Relaxed point defects in Ge3Si (P-4m2)

Each is one defect in a periodic cell, named by the atoms that it adds and removes. Nearby atoms may have rearranged, and its site needn't be the most stable one. Unless it was free, the lattice is the bulk crystal's, which may come from another functional.

Ga in place of one Si atom (GaGe72Si23, charge -1), relaxed in r2SCAN:
96
Lattice="7.9333 0 -11.2073 3.9667 11.9 -5.6037 7.9333 3.9667 11.2073" pbc="T T T"
Si 9.926 9.916 -14.01
Ge 9.917 7.934 -12.637
Ge 9.926 11.905 -12.637
Ge 13.881 11.886 -12.634
Ge 7.935 7.927 -11.202
Ge 11.9 7.927 -11.204
Ge 7.94 11.899 -11.21
Ge 11.913 11.879 -11.204
Ge 7.918 1.988 -9.777
Ge 7.941 5.947 -9.767
Ge 11.889 5.946 -9.771
Ge 7.934 9.921 -9.769
Ge 11.891 9.913 -9.764
Ge 15.861 13.884 -9.791
Ga 9.915 1.98 -8.406
Si 5.954 5.941 -8.404
Si 9.916 5.955 -8.385
Si 5.949 9.92 -8.399
Si 9.918 9.913 -8.4
Si 13.883 9.908 -8.404
Si 13.884 13.878 -8.415
Ge 5.958 3.958 -7.034
Ge 9.917 3.98 -7.03
Ge 5.948 7.933 -7.034
Ge 9.914 7.945 -7.031
Ge 13.882 7.93 -7.031
Ge 5.948 11.904 -7.017
Ge 9.917 11.9 -7.043
Ge 13.883 11.901 -7.036
Ge 3.973 3.962 -5.606
Ge 7.946 3.983 -5.603
Ge 11.887 3.985 -5.598
Ge 3.966 7.94 -5.599
Ge 7.932 7.939 -5.601
Ge 11.899 7.937 -5.601
Ge 7.95 11.918 -5.603
Ge 11.899 11.904 -5.609
Ge 15.868 11.9 -5.605
Ge 3.968 1.986 -4.166
Ge 7.935 1.987 -4.182
Ge 3.966 5.954 -4.168
Ge 7.927 5.961 -4.163
Ge 11.909 5.961 -4.156
Ge 3.978 9.93 -4.164
Ge 7.928 9.932 -4.168
Ge 11.894 9.929 -4.17
Ge 15.867 9.923 -4.165
Ge 11.916 13.89 -4.165
Ge 15.877 13.888 -4.167
Si 1.985 1.978 -2.798
Si 5.957 1.979 -2.809
Si 1.984 5.939 -2.795
Si 5.953 5.945 -2.802
Si 9.916 5.948 -2.8
Si 13.888 5.953 -2.796
Si 5.953 9.906 -2.783
Si 9.912 9.918 -2.801
Si 13.876 9.92 -2.809
Si 9.927 13.881 -2.822
Si 13.896 13.881 -2.804
Ge 1.984 3.962 -1.416
Ge 5.957 3.97 -1.443
Ge 9.918 3.964 -1.431
Ge 13.879 3.957 -1.443
Ge 5.944 7.923 -1.432
Ge 9.916 7.937 -1.427
Ge 13.881 7.948 -1.435
Ge 9.908 11.908 -1.431
Ge 13.885 11.903 -1.428
Ge 3.989 3.955 -0.007
Ge 7.935 3.967 -0.002
Ge 11.902 3.967 -0.003
Ge 15.846 3.977 -0.003
Ge 7.929 7.934 0.001
Ge 11.899 7.935 0.003
Ge 15.85 7.924 -0.002
Ge 7.92 11.878 0
Ge 11.895 11.9 -0.005
Ge 3.981 1.995 1.435
Ge 7.92 5.956 1.437
Ge 11.883 5.954 1.44
Ge 7.943 9.917 1.449
Ge 11.904 9.924 1.439
Ge 11.899 13.885 1.437
Si 5.939 5.941 2.803
Si 9.902 5.943 2.799
Si 13.873 5.944 2.781
Si 9.922 9.904 2.81
Si 9.905 13.874 2.788
Ge 5.94 3.96 4.176
Ge 9.916 3.966 4.177
Ge 9.919 7.926 4.18
Ge 9.918 11.9 4.173
Ge 7.927 3.963 5.601
Ge 7.932 7.932 5.607
Ge 7.936 5.952 7.041

In in place of one Ge atom (Ge71InSi24, charge -1), relaxed in r2SCAN:
96
Lattice="7.9333 0 -11.2073 3.9667 11.9 -5.6037 7.9333 3.9667 11.2073" pbc="T T T"
Si 9.919 9.878 -13.983
Ge 13.871 11.893 -12.657
Ge 9.898 7.91 -12.619
Ge 9.922 11.899 -12.647
In 7.933 0.005 -11.208
Ge 7.934 3.997 -11.185
Ge 7.932 7.933 -11.201
Ge 11.9 7.931 -11.207
Ge 11.901 11.903 -11.211
Ge 7.933 5.979 -9.765
Ge 11.9 5.955 -9.769
Ge 7.944 9.919 -9.794
Ge 11.903 9.924 -9.773
Ge 15.856 13.868 -9.794
Ge 7.937 2.076 -9.706
Si 5.956 2.009 -8.385
Si 9.915 2.013 -8.379
Si 5.951 5.958 -8.402
Si 9.919 5.953 -8.4
Si 5.98 9.92 -8.425
Si 9.917 9.921 -8.413
Si 13.889 9.913 -8.408
Si 13.885 13.88 -8.406
Ge 6.034 11.906 -7.098
Ge 5.939 3.987 -7.021
Ge 9.94 3.985 -7.007
Ge 5.943 7.948 -7.031
Ge 9.907 7.948 -7.04
Ge 13.887 7.937 -7.031
Ge 9.948 11.904 -7.029
Ge 13.902 11.9 -7.031
Ge 3.976 0.001 -5.611
Ge 3.972 3.973 -5.605
Ge 7.935 3.973 -5.603
Ge 11.912 3.981 -5.582
Ge 3.969 7.913 -5.58
Ge 7.928 7.94 -5.605
Ge 11.888 7.95 -5.622
Ge 7.963 11.903 -5.625
Ge 11.925 11.905 -5.606
Ge 15.883 11.901 -5.605
Ge 3.983 1.999 -4.196
Ge 7.936 1.991 -4.167
Ge 3.959 5.935 -4.165
Ge 7.932 5.962 -4.164
Ge 11.894 5.989 -4.178
Ge 7.923 9.93 -4.17
Ge 11.903 9.925 -4.17
Ge 15.87 9.922 -4.167
Ge 11.901 13.89 -4.165
Ge 15.881 13.892 -4.171
Ge 3.964 9.843 -4.1
Si 2.019 1.978 -2.829
Si 5.953 1.982 -2.805
Si 1.983 5.936 -2.795
Si 5.947 5.943 -2.799
Si 9.915 5.952 -2.798
Si 13.859 5.952 -2.819
Si 5.946 9.876 -2.783
Si 9.912 9.914 -2.809
Si 13.885 9.906 -2.8
Si 9.911 13.878 -2.803
Si 13.893 13.878 -2.806
Ge 13.797 3.967 -1.499
Ge 1.972 3.953 -1.428
Ge 5.931 3.966 -1.426
Ge 9.886 3.968 -1.423
Ge 5.971 7.918 -1.403
Ge 9.92 7.939 -1.423
Ge 13.892 7.927 -1.422
Ge 9.915 11.898 -1.43
Ge 13.884 11.898 -1.429
Ge 3.951 3.964 0.003
Ge 7.91 3.966 -0.001
Ge 11.873 3.966 -0.022
Ge 7.946 7.917 0.019
Ge 11.907 7.933 0.004
Ge 7.914 11.89 -0.024
Ge 11.899 11.908 0.003
Ge 3.956 1.983 1.437
Ge 11.913 5.949 1.434
Ge 7.937 9.922 1.432
Ge 11.901 9.926 1.437
Ge 11.901 13.894 1.446
Ge 7.942 5.944 1.45
Si 5.951 5.946 2.806
Si 9.93 5.941 2.804
Si 9.918 9.921 2.805
Si 9.887 13.877 2.779
Ge 5.952 3.966 4.178
Ge 9.924 3.964 4.175
Ge 9.918 7.935 4.174
Ge 9.932 11.909 4.177
Ge 7.939 3.965 5.603
Ge 7.936 7.927 5.609
Ge 7.936 5.949 7.049

In in place of one Ge atom (Ge71InSi24, atomic moments summing to 0.6 μB), relaxed in r2SCAN:
96
Lattice="7.9333 0 -11.2073 3.9667 11.9 -5.6037 7.9333 3.9667 11.2073" pbc="T T T"
Si 9.918 9.904 -14.003
Ge 9.93 11.907 -12.652
Ge 13.876 11.897 -12.66
Ge 9.918 7.915 -12.636
Ge 7.923 3.998 -11.193
Ge 11.903 7.937 -11.211
Ge 11.901 11.904 -11.213
Ge 7.938 5.973 -9.774
Ge 11.903 5.953 -9.775
Ge 7.955 9.913 -9.804
Ge 11.908 9.924 -9.778
Ge 15.854 13.866 -9.801
Ge 7.943 2.067 -9.708
Si 5.948 2.016 -8.391
Si 9.917 2.019 -8.379
Si 9.919 5.956 -8.407
Si 5.978 9.91 -8.437
Si 9.917 9.92 -8.415
Si 13.89 9.913 -8.411
Si 13.885 13.879 -8.409
Ge 6.059 11.881 -7.105
Ge 5.943 3.983 -7.023
Ge 9.939 3.988 -7.01
Ge 5.955 7.937 -7.037
Ge 9.912 7.944 -7.044
Ge 13.888 7.934 -7.037
Ge 9.955 11.9 -7.034
Ge 13.9 11.897 -7.036
Ge 7.933 3.973 -5.604
Ge 11.912 3.979 -5.59
Ge 3.971 7.905 -5.597
Ge 7.932 7.938 -5.608
Ge 11.89 7.948 -5.626
Ge 7.966 11.903 -5.618
Ge 11.925 11.903 -5.605
Ge 15.882 11.901 -5.61
Ge 3.981 1.981 -4.186
Ge 7.937 1.988 -4.172
Ge 3.965 5.923 -4.163
Ge 7.933 5.957 -4.168
Ge 11.89 5.984 -4.187
Ge 7.935 9.921 -4.172
Ge 11.904 9.92 -4.175
Ge 15.869 9.918 -4.173
Ge 11.901 13.89 -4.171
Ge 15.88 13.891 -4.183
Ge 3.987 9.812 -4.107
Si 5.95 1.983 -2.803
Si 5.949 5.948 -2.801
Si 9.915 5.953 -2.805
Si 13.852 5.954 -2.828
Si 5.956 9.884 -2.783
Si 9.917 9.914 -2.809
Si 13.884 9.909 -2.806
Si 13.893 13.881 -2.814
Ge 13.801 3.958 -1.515
Ge 1.971 3.954 -1.426
Ge 5.934 3.964 -1.428
Ge 9.888 3.968 -1.434
Ge 5.977 7.915 -1.405
Ge 9.923 7.936 -1.431
Ge 13.89 7.924 -1.433
Ge 9.916 11.899 -1.436
Ge 13.886 11.898 -1.438
Ge 3.952 3.968 -0.004
Ge 7.915 3.966 -0.007
Ge 11.873 3.969 -0.032
In 15.856 3.976 -0.007
Ge 7.952 7.919 0.015
Ge 11.904 7.934 -0.004
Ge 7.917 11.89 -0.028
Ge 11.899 11.906 -0.006
Ge 15.87 11.904 -0.011
Ge 3.958 1.985 1.433
Ge 7.945 5.943 1.442
Ge 11.914 5.948 1.423
Ge 7.939 9.921 1.427
Ge 11.901 9.923 1.429
Ge 11.902 13.889 1.436
Si 5.945 1.98 2.795
Si 5.954 5.947 2.799
Si 9.931 5.942 2.798
Si 9.917 9.919 2.799
Si 13.881 9.924 2.796
Si 9.887 13.87 2.767
Ge 5.952 3.967 4.171
Ge 9.927 3.964 4.167
Ge 9.919 7.932 4.168
Ge 9.929 11.904 4.171
Ge 7.939 3.962 5.595
Ge 11.906 3.966 5.592
Ge 7.934 7.927 5.604
Ge 11.896 7.934 5.603
Ge 7.931 5.943 7.039
Si 9.927 5.949 8.388
Si 9.915 9.909 8.403

Rh in place of one Si atom (Ge36RhSi11, charge -1), relaxed in r2SCAN:
48
Lattice="-3.9667 -7.9333 -5.6037 3.9667 -7.9333 5.6037 -7.9333 3.9667 5.6037" pbc="T T T"
Ge -3.994 -7.901 -5.559
Si -6.126 -5.944 -2.776
Ge -1.982 -7.79 -1.572
Ge -2 -4.122 -1.568
Ge -1.984 -11.892 -1.424
Ge -5.96 -7.934 -1.438
Ge -5.985 -3.952 -1.42
Ge -3.934 -3.991 -0.052
Ge -0.023 -11.938 0.048
Ge -7.92 -7.937 0.028
Ge -3.933 -7.915 -0.049
Ge -7.921 -3.918 0.086
Ge -3.984 -9.901 1.415
Ge -0.043 -9.909 1.399
Ge -3.969 -5.953 1.421
Ge -0.002 -5.955 1.409
Ge -3.852 -1.997 1.393
Ge 0.043 -1.997 1.39
Ge -7.892 -5.953 1.454
Ge -0.157 -13.891 1.604
Ge -7.771 -1.971 1.611
Rh -9.915 -1.982 2.55
Si -5.944 -9.91 2.832
Si -2.008 -9.911 2.796
Si 1.928 -9.947 2.781
Si -5.922 -5.965 2.845
Si 1.966 -5.953 2.796
Si -9.893 -5.924 2.776
Si -1.978 -5.947 2.792
Si -5.756 -1.991 2.813
Si -1.915 -1.98 2.784
Ge -5.95 -11.874 4.236
Ge -5.94 -7.951 4.235
Ge -1.995 -7.93 4.165
Ge 1.971 -7.944 4.18
Ge -5.918 -3.965 4.183
Ge -1.979 -3.964 4.156
Ge -5.926 -0.011 4.183
Ge -7.973 -3.952 5.539
Ge -7.973 -0.024 5.536
Ge -0.015 -7.928 5.61
Ge -3.951 -3.97 5.63
Ge -0.015 -3.963 5.61
Ge -3.938 -7.966 5.677
Ge -0.114 -5.944 7.047
Ge -4.001 -5.948 7.063
Ge -3.964 -1.985 7.061
Si -2.046 -5.935 8.463

Rh in place of one Si atom (Ge36RhSi11, charge -3), relaxed in r2SCAN:
48
Lattice="-3.9667 -7.9333 -5.6037 3.9667 -7.9333 5.6037 -7.9333 3.9667 5.6037" pbc="T T T"
Si -5.969 -5.993 -2.864
Si -1.965 -9.797 -2.766
Ge -2 -11.847 -1.467
Ge -5.925 -4.03 -1.46
Ge -5.937 -7.926 -1.422
Ge -1.95 -7.724 -1.423
Ge -1.995 -4.185 -1.4
Ge -0.057 -11.958 0.002
Ge -0.012 -7.954 0.029
Ge -7.94 -7.922 0.014
Ge -3.928 -7.947 0.017
Ge -7.876 -3.951 0.001
Ge -3.954 -3.957 0.029
Ge -0.034 -3.931 0.032
Ge 0 -9.972 1.411
Ge 0.036 -5.944 1.426
Ge 0.043 -1.941 1.445
Ge 0.001 -13.91 1.463
Ge -3.99 -9.936 1.455
Ge -3.98 -5.954 1.452
Ge -7.923 -5.933 1.452
Ge -7.936 -2.014 1.498
Ge -3.934 -1.967 1.477
Rh -9.931 -1.98 2.707
Si 1.944 -10.063 2.83
Si -1.978 -9.958 2.798
Si -5.958 -9.947 2.84
Si -5.944 -5.968 2.849
Si 1.972 -5.956 2.822
Si -1.96 -5.95 2.792
Si -5.921 -1.97 2.787
Si -1.944 -1.973 2.818
Ge 1.982 -8.007 4.14
Ge -1.981 -7.944 4.139
Ge -5.953 -11.933 4.214
Ge -5.956 -7.96 4.215
Ge -5.957 -3.952 4.177
Ge -1.983 -3.975 4.174
Ge -5.98 -0.007 4.19
Ge -3.927 -7.998 5.618
Ge -0.001 -7.951 5.604
Ge 3.926 -7.92 5.6
Ge -3.979 -3.993 5.628
Ge -0.005 -3.977 5.618
Ge -4.012 -6.003 7.047
Ge -3.971 -1.989 7.05
Ge -0.051 -5.974 7.05
Si -2.03 -5.963 8.421

Rh in place of one Si atom (Ge36RhSi11, charge -2, atomic moments summing to 0.6 μB), relaxed in r2SCAN:
48
Lattice="-3.9667 -7.9333 -5.6037 3.9667 -7.9333 5.6037 -7.9333 3.9667 5.6037" pbc="T T T"
Ge -4.004 -7.911 -5.567
Si -6.067 -5.972 -2.807
Ge -1.977 -7.76 -1.497
Ge -1.994 -4.172 -1.511
Ge -1.992 -11.877 -1.447
Ge -5.951 -7.936 -1.422
Ge -5.964 -3.991 -1.43
Ge -0.046 -11.952 0.032
Ge -7.928 -7.934 0.034
Ge -3.933 -7.945 -0.007
Ge -0.033 -7.946 -0.016
Ge -3.938 -3.994 -0.019
Ge -0.036 -3.976 -0.03
Ge -7.903 -3.93 0.063
Ge -3.99 -9.929 1.443
Ge -0.023 -9.945 1.41
Ge -3.977 -5.964 1.442
Ge 0.016 -5.957 1.413
Ge -3.881 -2 1.427
Ge 0.04 -1.984 1.412
Ge -0.108 -13.893 1.543
Ge -7.906 -5.946 1.465
Ge -7.824 -1.974 1.56
Rh -9.92 -2.002 2.599
Si 1.935 -10.01 2.809
Si -5.949 -9.934 2.848
Si -1.994 -9.937 2.803
Si -1.966 -5.952 2.79
Si 1.966 -5.961 2.812
Si -9.903 -5.885 2.809
Si -5.818 -1.992 2.806
Si -1.926 -1.984 2.804
Si -5.932 -5.977 2.859
Ge -5.955 -11.904 4.24
Ge -5.947 -7.965 4.242
Ge 1.98 -7.98 4.167
Ge -1.982 -7.935 4.152
Ge -5.938 -3.967 4.189
Ge -1.982 -3.976 4.168
Ge -5.941 -0.016 4.189
Ge -0.005 -7.947 5.611
Ge -3.964 -3.984 5.636
Ge -0.009 -3.978 5.616
Ge -3.921 -7.978 5.65
Ge -4.006 -5.975 7.063
Ge -0.092 -5.966 7.053
Ge -3.966 -1.992 7.065
Si -2.041 -5.951 8.453

Rh in place of one Si atom (Ge36RhSi11, atomic moments summing to 0.6 μB), relaxed in r2SCAN:
48
Lattice="-3.9667 -7.9333 -5.6037 3.9667 -7.9333 5.6037 -7.9333 3.9667 5.6037" pbc="T T T"
Ge -3.969 -7.922 -5.582
Si -6.024 -5.947 -2.784
Ge -1.991 -7.895 -1.488
Ge -2 -4.015 -1.481
Ge -1.981 -11.901 -1.42
Ge -5.955 -7.934 -1.438
Ge -5.969 -3.955 -1.422
Ge 0.001 -11.908 0.021
Ge -7.929 -7.939 0.006
Ge -3.961 -7.929 -0.016
Ge -3.961 -3.977 -0.015
Ge -7.94 -3.949 0.034
Ge -3.978 -9.917 1.429
Ge -0.023 -9.916 1.423
Ge -7.91 -5.955 1.43
Ge -3.966 -5.953 1.426
Ge -0.006 -5.953 1.417
Ge -3.918 -1.983 1.42
Ge 0.015 -1.986 1.412
Ge -0.042 -13.882 1.533
Ge -7.883 -1.979 1.514
Rh -9.909 -1.98 2.746
Si -5.954 -9.915 2.814
Si -1.998 -9.911 2.805
Si 1.962 -9.922 2.781
Si -5.939 -5.955 2.818
Si 1.974 -5.95 2.79
Si -9.903 -5.947 2.769
Si -1.981 -5.947 2.799
Si -5.872 -1.988 2.809
Si -1.952 -1.982 2.796
Ge -5.953 -11.89 4.194
Ge -5.946 -7.941 4.191
Ge -1.987 -7.932 4.17
Ge 1.978 -7.93 4.19
Ge -5.936 -3.967 4.173
Ge -1.979 -3.966 4.161
Ge -5.938 -0.003 4.171
Ge -3.962 -7.942 5.633
Ge -0.008 -7.93 5.612
Ge -7.952 -3.963 5.568
Ge -3.959 -3.968 5.61
Ge -0.007 -3.964 5.607
Ge -7.947 -0.01 5.564
Ge -3.977 -5.948 7.042
Ge -0.047 -5.945 7.039
Ge -3.969 -1.987 7.039
Si -2.008 -5.945 8.429

Rh in place of one Si atom (Ge72RhSi23, charge +1), relaxed in r2SCAN:
96
Lattice="7.9333 0 -11.2073 3.9667 11.9 -5.6037 7.9333 3.9667 11.2073" pbc="T T T"
Ge 9.913 7.93 -12.644
Ge 9.911 11.897 -12.642
Ge 13.879 11.906 -12.644
Ge 7.946 3.963 -11.212
Ge 11.896 7.938 -11.222
Ge 11.886 11.918 -11.212
Ge 7.963 1.986 -9.755
Ge 7.931 5.956 -9.785
Ge 11.908 5.958 -9.777
Ge 7.929 9.922 -9.778
Ge 11.909 9.912 -9.779
Ge 15.872 13.89 -9.768
Si 5.959 1.976 -8.401
Rh 9.926 1.962 -8.411
Si 9.917 5.942 -8.434
Si 9.91 9.918 -8.417
Si 13.886 9.913 -8.414
Si 13.885 13.874 -8.407
Ge 9.919 3.931 -7.068
Ge 5.944 3.964 -7.041
Ge 5.95 7.929 -7.04
Ge 9.916 7.923 -7.042
Ge 13.886 7.933 -7.04
Ge 5.952 11.9 -7.045
Ge 9.918 11.901 -7.038
Ge 13.887 11.896 -7.04
Ge 7.923 3.945 -5.617
Ge 11.905 3.946 -5.624
Ge 3.973 7.928 -5.606
Ge 7.932 7.931 -5.61
Ge 11.899 7.929 -5.618
Ge 3.988 11.889 -5.602
Ge 7.918 11.904 -5.602
Ge 11.901 11.895 -5.615
Ge 15.867 11.895 -5.609
Ge 3.967 1.986 -4.177
Ge 7.936 1.987 -4.164
Ge 7.942 5.94 -4.182
Ge 3.967 5.953 -4.169
Ge 11.891 5.953 -4.183
Ge 3.964 9.916 -4.167
Ge 7.938 9.917 -4.172
Ge 11.895 9.916 -4.176
Ge 15.866 9.918 -4.175
Ge 11.897 13.882 -4.182
Ge 15.866 13.883 -4.177
Si 5.941 1.979 -2.801
Si 5.946 5.946 -2.807
Si 9.919 5.937 -2.808
Si 13.882 5.935 -2.814
Si 5.951 9.914 -2.813
Si 9.92 9.906 -2.805
Si 13.886 9.907 -2.807
Si 9.915 13.877 -2.795
Si 13.881 13.873 -2.81
Si 17.847 13.877 -2.806
Ge 1.981 3.965 -1.445
Ge 5.952 3.96 -1.431
Ge 9.916 3.961 -1.434
Ge 13.887 3.97 -1.426
Ge 5.951 7.926 -1.426
Ge 9.914 7.926 -1.434
Ge 13.874 7.92 -1.436
Ge 9.924 11.895 -1.433
Ge 13.882 11.898 -1.437
Ge 3.946 3.983 -0.004
Ge 7.932 3.962 -0.004
Ge 11.902 3.963 -0.007
Ge 7.934 7.925 -0.004
Ge 11.901 7.927 -0.005
Ge 7.946 11.913 -0.009
Ge 11.906 11.899 -0.002
Ge 15.867 11.903 -0.009
Ge 3.949 1.996 1.441
Ge 7.94 5.947 1.431
Ge 11.906 5.951 1.423
Ge 7.931 9.915 1.425
Ge 11.901 9.919 1.428
Ge 11.9 13.889 1.431
Si 5.956 5.947 2.797
Si 9.924 5.942 2.799
Si 9.921 9.915 2.794
Si 13.885 9.909 2.793
Si 9.928 13.875 2.805
Si 13.885 13.874 2.795
Ge 5.958 3.966 4.169
Ge 9.919 3.959 4.165
Ge 9.918 7.931 4.167
Ge 9.92 11.897 4.174
Ge 7.942 3.967 5.598
Ge 11.896 3.965 5.598
Ge 7.935 7.933 5.595
Ge 11.899 7.935 5.601
Ge 7.933 5.955 7.031
Si 9.916 5.944 8.394
Si 9.914 9.914 8.396

Fe in place of one Ge atom (FeGe35Si12, charge -2, atomic moments summing to 1.8 μB), loosely relaxed in r2SCAN:
48
Lattice="-3.9667 -7.9333 -5.6037 3.9667 -7.9333 5.6037 -7.9333 3.9667 5.6037" pbc="T T T"
Si -5.833 -5.961 -2.889
Si -2.092 -5.943 -2.883
Si -1.984 -9.9 -2.779
Ge -1.961 -7.897 -1.452
Ge -1.954 -11.902 -1.436
Ge -5.972 -7.901 -1.446
Ge -5.973 -4.008 -1.449
Ge -1.967 -3.991 -1.446
Ge -0.004 -15.662 0.043
Ge 0.006 -12.108 0.035
Ge -0.001 -7.973 0.009
Ge -7.934 -7.939 0.016
Ge -3.962 -7.938 -0.026
Ge -3.968 -3.957 -0.023
Ge -7.938 -3.945 0.01
Ge -0.008 -3.923 0.01
Ge 0.004 -10.009 1.416
Ge -3.957 -9.923 1.406
Ge 0.006 -5.952 1.416
Ge -7.944 -5.941 1.433
Ge -3.963 -5.948 1.406
Ge -3.954 -1.983 1.428
Ge 0.015 -1.891 1.426
Fe 0.007 -13.884 1.475
Ge -7.958 -1.974 1.477
Si -5.932 -9.921 2.79
Si -1.978 -9.944 2.8
Si 1.97 -9.936 2.814
Si -1.982 -5.958 2.796
Si 1.965 -5.959 2.806
Si -5.941 -5.946 2.79
Si -5.943 -1.977 2.795
Si -1.967 -1.966 2.808
Ge -5.971 -11.899 4.174
Ge -5.97 -7.93 4.157
Ge -1.979 -7.95 4.164
Ge 2.002 -7.946 4.178
Ge -5.947 -3.967 4.164
Ge -1.969 -3.967 4.161
Ge -5.953 0.005 4.173
Ge -3.973 -7.954 5.6
Ge 0.004 -7.923 5.608
Ge -3.962 -3.974 5.606
Ge 0.016 -3.996 5.604
Ge -3.98 -5.967 7.035
Ge -3.975 -1.994 7.043
Ge 0.02 -5.958 7.078
Si -1.991 -5.95 8.399

Fe in place of one Ge atom (FeGe35Si12, atomic moments summing to 3.4 μB), relaxed in r2SCAN:
48
Lattice="-3.9667 -7.9333 -5.6037 3.9667 -7.9333 5.6037 -7.9333 3.9667 5.6037" pbc="T T T"
Fe -3.961 -7.929 -5.587
Si -1.978 -9.923 -2.791
Si -5.951 -5.949 -2.793
Ge -1.98 -11.927 -1.441
Ge -5.955 -7.936 -1.424
Ge -1.972 -7.934 -1.431
Ge -5.951 -3.957 -1.425
Ge -1.985 -3.943 -1.431
Ge -3.962 -7.933 -0.006
Ge -7.952 -3.969 -0.019
Ge -3.966 -3.96 0.004
Ge -3.964 -9.924 1.413
Ge 0.008 -9.94 1.429
Ge -3.968 -5.953 1.423
Ge -7.94 -5.946 1.426
Ge 0.002 -5.938 1.428
Ge -7.936 -1.985 1.422
Ge -3.965 -1.972 1.428
Ge 0.002 -13.93 1.469
Ge 0.004 -1.931 1.462
Si -5.942 -9.936 2.783
Si -1.982 -9.927 2.787
Si -5.955 -5.954 2.793
Si -1.984 -5.951 2.793
Si -9.907 -1.975 2.808
Si -5.953 -1.981 2.791
Si -1.986 -1.988 2.811
Ge -5.941 -7.953 4.147
Ge -6.012 -11.903 4.189
Ge -1.978 -7.942 4.156
Ge 2.045 -7.937 4.197
Ge -5.943 -3.97 4.159
Ge -1.983 -3.981 4.173
Ge -5.944 0.01 4.156
Ge -7.923 -7.989 5.579
Ge -3.962 -7.942 5.588
Ge 0.016 -7.939 5.573
Ge -7.925 -3.969 5.591
Ge -3.966 -3.974 5.602
Ge 0.007 -3.977 5.596
Ge -3.973 0 5.608
Ge -7.927 0.05 5.584
Ge -3.961 -5.965 7.027
Ge 0.006 -5.96 7.024
Ge -3.968 -1.989 7.028
Si -5.946 -5.945 8.391
Si -1.972 -5.942 8.39
Si -5.954 -1.998 8.395

Fe in place of one Ge atom (FeGe35Si12, charge -4, atomic moments summing to 1.8 μB), loosely relaxed in r2SCAN:
48
Lattice="-3.9667 -7.9333 -5.6037 3.9667 -7.9333 5.6037 -7.9333 3.9667 5.6037" pbc="T T T"
Si -5.909 -5.953 -2.952
Si -1.983 -9.917 -2.792
Ge -5.98 -7.893 -1.501
Ge -1.944 -7.882 -1.501
Ge -5.993 -4.015 -1.499
Ge -1.945 -4.003 -1.49
Ge -1.901 -11.894 -1.397
Ge -3.96 -7.938 -0.071
Ge -3.963 -3.969 -0.077
Ge -0.006 -7.954 0.007
Ge -7.915 -7.945 0.023
Ge -7.937 -3.936 0.003
Ge -0.002 -3.95 0.015
Ge -0.001 -15.59 0.202
Ge -0.025 -12.183 0.203
Ge -0.011 -9.988 1.363
Ge -3.988 -9.917 1.394
Ge -3.963 -5.951 1.38
Ge 0.024 -5.955 1.418
Ge -7.928 -5.932 1.434
Ge -3.929 -1.996 1.389
Ge 0.048 -1.919 1.368
Ge -7.907 -1.967 1.47
Fe -0.009 -13.889 1.651
Si -9.982 -1.967 2.666
Si -5.939 -9.917 2.834
Si -1.988 -9.927 2.771
Si 1.926 -9.92 2.807
Si -5.923 -5.962 2.797
Si -1.982 -5.957 2.779
Si -5.893 -1.978 2.79
Si -1.934 -1.976 2.769
Si 1.964 -5.962 2.852
Ge -1.99 -7.948 4.148
Ge -1.975 -3.958 4.145
Ge -6.022 -11.902 4.219
Ge 2.072 -7.959 4.204
Ge -6.035 -7.922 4.214
Ge -5.939 -3.966 4.159
Ge -5.94 -0.002 4.174
Ge -3.982 -7.942 5.597
Ge 0.019 -7.93 5.57
Ge -3.961 -3.97 5.617
Ge 0.013 -3.994 5.587
Ge -0.045 -5.97 7.05
Ge -4 -5.966 7.052
Ge -3.983 -1.99 7.07
Si -2.013 -5.944 8.413

Fe in place of one Ge atom (FeGe35Si12, charge -3, atomic moments summing to 2.5 μB), loosely relaxed in r2SCAN:
48
Lattice="-3.9667 -7.9333 -5.6037 3.9667 -7.9333 5.6037 -7.9333 3.9667 5.6037" pbc="T T T"
Si -5.809 -5.952 -2.902
Si -2.126 -5.934 -2.883
Si -1.995 -9.901 -2.795
Ge -5.966 -7.895 -1.466
Ge -1.962 -7.885 -1.467
Ge -5.976 -4.01 -1.461
Ge -1.96 -3.996 -1.461
Ge -1.933 -11.88 -1.425
Ge -7.926 -7.942 0.012
Ge -3.962 -7.945 -0.028
Ge -0.005 -7.942 0.009
Ge -3.963 -3.957 -0.035
Ge -0.006 -3.956 0.014
Ge -7.943 -3.939 0.007
Ge -0.012 -15.733 0.094
Ge -0.004 -12.04 0.096
Ge 0 -9.952 1.387
Ge -3.97 -9.923 1.419
Ge 0.017 -5.952 1.428
Ge -7.941 -5.937 1.427
Ge -3.96 -5.946 1.398
Ge -3.949 -1.988 1.417
Ge 0.015 -1.952 1.394
Fe 0.005 -13.887 1.452
Ge -7.975 -1.978 1.486
Si -5.943 -9.922 2.821
Si -1.975 -9.935 2.798
Si 1.955 -9.93 2.802
Si -1.983 -5.959 2.799
Si 1.975 -5.957 2.835
Si -5.935 -5.948 2.789
Si -5.938 -1.976 2.789
Si -1.959 -1.975 2.802
Ge -5.993 -11.917 4.186
Ge -1.985 -7.951 4.169
Ge 2.03 -7.965 4.176
Ge -5.995 -7.915 4.175
Ge -5.947 -3.962 4.162
Ge -1.97 -3.967 4.163
Ge -5.95 0 4.169
Ge -3.984 -7.955 5.604
Ge 0.018 -7.929 5.595
Ge -3.964 -3.974 5.613
Ge 0.021 -3.993 5.605
Ge -3.98 -5.97 7.039
Ge 0.035 -5.969 7.069
Ge -3.976 -1.989 7.051
Si -1.976 -5.95 8.392
